Relaxed crystal structures

Nd5BiTe4 (Immm), relaxed in r2SCAN+rVV10:
{"group": "Immm", "cell": {"a": 4.495, "b": 6.366, "c": 22.563}, "sites": [["Nd", "2a", 0, 0, 0], ["Nd", "4i", 0, 0, 0.1999], ["Nd", "4i", 0, 0, 0.3996], ["Bi", "2d", 0.5, 0, 0.5], ["Te", "4j", 0.5, 0, 0.1001], ["Te", "4j", 0.5, 0, 0.2995]]}
